Relaxed point defects in CrTa12O33 (C2)

Each is one defect in a periodic cell, named by the atoms that it adds and removes. Nearby atoms may have rearranged, and its site needn't be the most stable one. Unless it was free, the lattice is the bulk crystal's, which may come from another functional.

One interstitial Ag atom (AgCr2O66Ta24, net moment 1 μB), relaxed in r2SCAN with the lattice free:
93
Lattice="0.0011 7.6672 -0.0005 11.144 -1.9152 0.0101 9.792 -7.6648 -14.7747" pbc="T T T"
O 14.546 -5.764 -14.487
O 14.581 -1.928 -14.437
Ta 14.062 -7.674 -14.319
Ta 14.088 -3.847 -14.245
O 12.349 -0.047 -13.676
O 12.361 -3.795 -13.637
O 17.25 -1.922 -13.36
O 17.223 -5.772 -13.343
Ta 10.443 -3.851 -12.951
Ta 10.438 0.013 -12.955
O 10.502 -1.917 -12.924
O 10.566 -5.752 -12.817
O 14.866 -3.882 -12.469
O 14.831 -0.004 -12.486
O 8.601 -3.852 -12.225
O 8.615 0.011 -12.197
Ta 18.01 -5.752 -11.611
Ta 18.005 -1.925 -11.632
O 17.557 -3.839 -11.358
O 17.535 -0.006 -11.345
O 11.195 -3.784 -11.053
O 11.245 -0.035 -11.072
O 15.934 -1.921 -10.757
O 15.938 -5.766 -10.75
Ta 15.406 0.011 -10.733
Ta 15.399 -3.824 -10.648
O 13.721 -3.806 -9.935
O 13.757 0.018 -9.92
O 7.5 -3.841 -9.702
O 7.486 0.004 -9.688
Ta 11.84 0.021 -9.367
Ta 11.776 -3.812 -9.34
O 12.061 -1.89 -8.851
O 12.04 1.94 -8.883
O 16.217 -3.894 -8.788
O 16.219 -0.049 -8.72
O 10.052 0.032 -8.583
O 10.033 -3.781 -8.545
Ta 8.191 -3.827 -8.01
Ta 8.265 0.008 -8.04
O 8.309 -1.879 -7.506
O 14.686 -1.854 -7.528
O 8.304 1.934 -7.509
O 14.613 2.003 -7.532
Cr 4.904 -2.864 -7.373
Cr 4.908 0.963 -7.372
O 6.339 -3.754 -7.215
O 12.638 -3.798 -7.231
O 12.657 0.023 -7.247
O 6.275 0.064 -7.207
Ta 12.684 -1.905 -6.725
Ta 12.764 1.923 -6.726
O 10.907 -1.868 -6.171
O 10.919 1.954 -6.193
O 4.739 1.87 -6.014
O 8.903 -3.808 -5.884
O 4.741 -1.99 -5.946
O 8.907 0.022 -5.876
Ta 9.117 -1.9 -5.384
Ta 9.173 1.94 -5.403
O 13.468 -1.895 -5.067
O 13.459 1.896 -5.043
O 7.215 -1.89 -4.801
O 7.222 1.933 -4.818
Ta 5.535 -1.911 -4.058
O 5.02 -0.002 -3.992
Ta 5.581 1.921 -4.016
O 5.024 3.808 -3.968
O 9.734 -1.951 -3.686
O 9.737 1.962 -3.683
O 3.402 -1.924 -3.418
O 3.415 1.906 -3.364
Ta 2.928 -0.004 -3.16
Ta 2.952 3.82 -3.114
O 12.348 -1.949 -2.537
O 12.353 1.939 -2.529
O 6.089 -1.945 -2.257
O 6.128 1.885 -2.252
O 10.47 -0.004 -1.956
Ta 10.451 -1.908 -1.771
Ta 10.466 1.894 -1.776
O 10.516 3.832 -1.842
O 3.688 -0.073 -1.395
O 3.682 3.88 -1.364
O 8.595 -1.918 -1.106
O 8.611 1.907 -1.079
Ag 1.746 5.735 -0.638
Ta 6.876 5.737 -0.459
Ta 6.901 1.903 -0.421
O 6.385 -0.014 -0.283
O 6.394 3.815 -0.278
O 0.028 0.037 0
O 0.049 3.795 -0.004
